Relaxed surfaces of Mg9Sb2Te6 (P-42m)

Miller indices refer to the conventional cell with roughly a = 6.5 Å, c = 13.3 Å. A slab's termination, or an adsorbate's site, needn't be the most stable one. Unless it was free, the lattice is the bulk crystal's, which may come from another functional.

A (001) slab (Mg9Sb2Te6), relaxed in r2SCAN+rVV10 with the first 8 atoms held:
17
Lattice="6.6383 0 0 0 6.6383 0 0 0 24.9158" pbc="T T F"
Sb 0 0 10.049
Te 3.319 3.319 10.454
Mg 5.06 1.578 11.765
Mg 1.578 5.06 11.765
Te 3.319 0 13.322
Te 0 3.319 13.322
Mg 1.578 1.578 14.878
Mg 5.06 5.06 14.878
Te 3.319 0 7.116
Te 0 3.319 7.116
Mg 0 0 7.177
Mg 1.867 1.867 8.682
Mg 4.771 4.771 8.682
Te 3.319 3.319 16.421
Sb 0 0 16.623
Mg 4.957 1.682 17.784
Mg 1.682 4.957 17.784
